Relaxed structures: R-3m RbLaO2(10-14) on F-43m YPtSb(110)

3 cells of RbLaO2(10-14) on 3 of YPtSb(110), with [20-2-1] along [1-1-2]; the film is strained by +3.3% and +1.8% in the plane and −1.8% along its normal. The learned potential PET-MAD placed the film on the substrate, for up to three pairs of terminations. DFT then relaxed up to 6 Å on each side of the interface, with the rest of the substrate held and the rest of the film rigid, and the same atoms of each slab alone.

The interface (21 La, 42 O, 30 Pt, 21 Rb, 30 Sb and 30 Y atoms), relaxed in r2SCAN+rVV10:
174
Lattice="4.6425 6.5655 0 -9.285 6.5655 0 0 0 53.76" pbc="T T F"
Sb -6.965 6.561 6.855
Sb -2.322 6.561 6.855
Sb 2.32 6.561 6.855
Y -2.319 3.272 6.955
Y -6.962 9.838 6.955
Y -2.319 9.838 6.955
Pt -4.64 4.957 7.15
Pt 0.002 4.957 7.15
Pt -4.64 11.523 7.15
Y 0 0.022 9.279
Pt -2.324 1.679 9.259
Sb -0.001 3.266 9.285
Y -4.642 6.588 9.279
Y 0 6.588 9.279
Pt -6.966 8.244 9.259
Pt -2.324 8.244 9.259
Sb -4.643 9.832 9.285
Sb -0.001 9.832 9.285
Y -2.321 3.283 11.597
Y 2.321 3.283 11.597
Pt -4.643 4.924 11.597
Pt 0 4.924 11.597
Sb -6.964 6.566 11.597
Sb -2.321 6.566 11.597
Sb 2.321 6.565 11.597
Y -2.321 9.848 11.597
Pt -4.643 11.49 11.597
Y 0 0 13.918
Pt -2.321 1.641 13.918
Sb -4.643 3.283 13.918
Sb 0 3.283 13.918
Y -4.643 6.566 13.918
Y 0 6.566 13.918
Pt -6.964 8.207 13.918
Pt -2.321 8.207 13.918
Sb -4.643 9.848 13.918
Y -2.321 3.283 16.239
Y 2.321 3.283 16.239
Pt -4.643 4.924 16.239
Pt 0 4.924 16.239
Sb -6.964 6.566 16.239
Sb -2.321 6.566 16.239
Sb 2.321 6.565 16.239
Y -2.321 9.848 16.239
Pt -4.643 11.49 16.239
Y 0 0 18.561
Pt -2.321 1.641 18.561
Sb -4.643 3.283 18.561
Sb 0 3.283 18.561
Y -4.643 6.566 18.561
Y 0 6.566 18.561
Pt -6.964 8.207 18.561
Pt -2.321 8.207 18.561
Sb -4.643 9.848 18.561
Y -2.321 3.283 20.882
Y 2.321 3.283 20.882
Pt -4.643 4.924 20.882
Pt 0 4.924 20.882
Sb -6.964 6.566 20.882
Sb -2.321 6.566 20.882
Sb 2.321 6.565 20.882
Y -2.321 9.848 20.882
Pt -4.643 11.49 20.882
Y 0 0 23.203
Pt -2.321 1.641 23.203
Sb -4.643 3.283 23.203
Sb 0 3.283 23.203
Y -4.643 6.566 23.203
Y 0 6.566 23.203
Pt -6.964 8.207 23.203
Pt -2.321 8.207 23.203
Sb -4.643 9.848 23.203
Pt -4.67 4.927 25.434
Y -2.342 3.26 25.521
Y 2.35 3.348 25.455
Pt -0.019 4.986 25.479
Sb -6.99 6.529 25.521
Y -2.356 9.824 25.541
Pt -4.62 11.574 25.536
Sb -2.33 6.495 25.563
Sb 2.341 6.514 25.622
Pt -6.874 8.303 27.562
Sb 0.004 3.288 27.678
Pt -2.414 8.117 27.704
Pt 2.313 8.146 27.722
Sb -0.03 9.74 27.744
Y -4.753 6.434 27.885
Sb -4.647 9.905 27.875
Y -0.077 6.47 28.082
Y -9.087 6.76 28.202
O -5.053 6.178 30.022
O -0.344 6.086 30.297
O -8.508 7.213 30.255
Rb -2.711 10.97 30.458
Rb 2.621 6.405 30.74
La -2.839 6.177 30.845
La -6.049 8.288 30.756
La -0.106 3.708 30.865
Rb 0.095 8.976 30.987
O -2.314 3.949 31.206
O 2.236 3.769 31.28
O -3.67 8.403 31.28
O -6.022 8.261 33.238
Rb 0.365 0.678 33.295
O -2.808 6.249 33.283
O 0.141 4.042 33.368
Rb -5.757 5.278 33.517
La -3.517 8.604 33.537
La 2.625 4.088 33.56
La -0.39 6.373 33.641
Rb -2.629 3.14 33.697
O 2.007 6.557 33.738
O -0.975 8.766 33.776
O -4.171 10.967 33.794
O 2.828 4.371 35.981
O -0.267 6.559 35.981
O -3.362 8.748 35.981
Rb -0.13 3.495 36.193
Rb -3.225 5.683 36.193
La 2.197 6.773 36.193
Rb -6.32 7.872 36.193
La -0.898 8.962 36.193
La -3.993 11.15 36.193
O 0.018 0.425 36.404
O -3.077 2.614 36.404
O -6.172 4.802 36.404
O 2.342 6.966 38.621
O -0.753 9.155 38.621
O -3.848 11.343 38.621
La 0.163 0.615 38.833
La -2.932 2.803 38.833
Rb 2.479 3.902 38.833
La -6.027 4.992 38.833
Rb -0.616 6.09 38.833
Rb -3.711 8.279 38.833
O -0.468 3.021 39.044
O -3.563 5.209 39.044
O -6.658 7.398 39.044
O 0.308 0.808 41.26
O -2.787 2.996 41.26
O -5.882 5.185 41.26
La -0.323 3.21 41.473
La -3.418 5.399 41.473
Rb 1.993 6.497 41.473
La -6.513 7.587 41.473
Rb -1.102 8.686 41.473
Rb -4.197 10.874 41.473
O 2.142 3.428 41.684
O -0.953 5.616 41.684
O -4.049 7.805 41.684
O -0.204 3.386 43.914
O -3.299 5.574 43.914
O -6.394 7.763 43.914
Rb -0.026 0.367 44.074
Rb -3.121 2.555 44.074
La 2.252 3.578 44.146
Rb -6.216 4.744 44.074
La -0.842 5.767 44.146
La -3.938 7.955 44.146
O 1.651 6.005 44.334
O -1.444 8.194 44.334
O -4.539 10.382 44.334
O 2.41 3.795 46.486
O -0.685 5.984 46.486
O -3.78 8.172 46.486
La 1.832 6.269 46.636
La -1.263 8.457 46.636
La -4.358 10.646 46.636
O 4.212 6.342 46.74
O 1.116 8.531 46.74
O -1.979 10.719 46.74
Rb -0.518 2.947 46.915
Rb -3.613 5.135 46.915
Rb -6.708 7.324 46.915

The strained slab of R-3m RbLaO2(10-14) alone (21 La, 42 O and 21 Rb atoms), relaxed in r2SCAN+rVV10:
84
Lattice="4.6425 6.5655 0 -9.285 6.5655 0 0 0 30.24" pbc="T T F"
Rb 2.325 7.036 7.077
Rb -0.77 9.225 7.077
Rb -3.865 11.413 7.077
O 0.699 1.446 7.199
O -2.396 3.634 7.199
O -5.491 5.823 7.199
La -0.018 3.717 7.309
La -3.113 5.906 7.309
La -6.208 8.094 7.309
O 2.491 3.98 7.452
O -0.604 6.169 7.452
O -3.699 8.357 7.452
O 0.154 3.96 9.604
O -2.941 6.149 9.604
O -6.036 8.337 9.604
La 2.65 4.206 9.813
La -0.445 6.395 9.813
La -3.54 8.583 9.813
Rb 0.291 0.878 9.874
Rb -2.804 3.067 9.874
Rb -5.899 5.255 9.874
O 2.009 6.582 10.026
O -1.086 8.771 10.026
O -4.181 10.959 10.026
O 2.771 4.367 12.268
O -0.324 6.555 12.268
O -3.419 8.744 12.268
Rb -0.187 3.491 12.48
Rb -3.282 5.679 12.48
La 2.14 6.769 12.48
Rb -6.377 7.868 12.48
La -0.955 8.958 12.48
La -4.05 11.146 12.48
O -0.039 0.421 12.691
O -3.134 2.61 12.691
O -6.229 4.798 12.691
O 2.285 6.962 14.908
O -0.81 9.151 14.908
O -3.905 11.339 14.908
La 0.106 0.611 15.12
La -2.989 2.799 15.12
Rb 2.422 3.898 15.12
La -6.084 4.988 15.12
Rb -0.673 6.086 15.12
Rb -3.768 8.275 15.12
O -0.525 3.017 15.331
O -3.62 5.205 15.331
O -6.715 7.394 15.331
O 0.251 0.804 17.547
O -2.844 2.992 17.547
O -5.939 5.181 17.547
La -0.38 3.206 17.76
La -3.475 5.395 17.76
Rb 1.936 6.493 17.76
La -6.57 7.583 17.76
Rb -1.159 8.682 17.76
Rb -4.254 10.87 17.76
O 2.084 3.424 17.971
O -1.01 5.612 17.971
O -4.106 7.801 17.971
O -0.261 3.382 20.201
O -3.356 5.571 20.201
O -6.451 7.759 20.201
Rb -0.083 0.363 20.361
Rb -3.178 2.551 20.361
La 2.196 3.574 20.433
Rb -6.273 4.74 20.361
La -0.899 5.763 20.433
La -3.994 7.951 20.433
O 1.594 6.001 20.622
O -1.501 8.19 20.622
O -4.596 10.378 20.622
O 2.353 3.791 22.773
O -0.742 5.98 22.773
O -3.837 8.168 22.773
La 1.775 6.265 22.923
La -1.32 8.453 22.923
La -4.415 10.642 22.923
O 4.154 6.338 23.027
O 1.059 8.527 23.027
O -2.036 10.715 23.027
Rb -0.575 2.943 23.202
Rb -3.67 5.131 23.202
Rb -6.765 7.32 23.202
